Relaxed point defects in Zr4Al3Ge (Pmm2)

Each is one defect in a periodic cell, named by the atoms that it adds and removes. Nearby atoms may have rearranged, and its site needn't be the most stable one. Unless it was free, the lattice is the bulk crystal's, which may come from another functional.

One interstitial He atom (Al6Ge2HeZr8), relaxed in r2SCAN with the lattice free:
17
Lattice="3.9506 3.8472 0.0056 0 7.6943 -0.0001 0.0151 -19.2357 10.4451" pbc="T T T"
Al 1.947 1.906 0.757
Al 2.014 5.753 0.771
Zr 0.01 0.011 1.535
Zr 0.01 3.801 1.535
He 3.907 1.906 2.591
Zr 2.079 -1.941 3.76
Zr 1.939 1.906 3.753
Al 0.033 -7.702 4.461
Al 0.033 -3.875 4.461
Ge 2.005 -7.712 6.082
Ge 2.005 -3.865 6.082
Zr 0.03 -9.635 6.751
Zr 0.028 -5.788 6.776
Zr 2 -11.558 8.885
Zr 2 -7.713 8.885
Al 0.02 -17.33 9.58
Al 0.026 -13.483 9.641
